Relaxed crystal structures

BiMg3Br3 (Pm-3m), relaxed in r2SCAN+rVV10:
{"group": "Pm-3m", "cell": {"a": 5.701}, "sites": [["Bi", "1a", 0, 0, 0], ["Mg", "3d", 0.5, 0, 0], ["Br", "3c", 0, 0.5, 0.5]]}

Sr3BiBr3 (Pm-3m), relaxed in r2SCAN:
{"group": "Pm-3m", "cell": {"a": 6.477}, "sites": [["Bi", "1a", 0, 0, 0], ["Sr", "3d", 0.5, 0, 0], ["Br", "3c", 0, 0.5, 0.5]]}
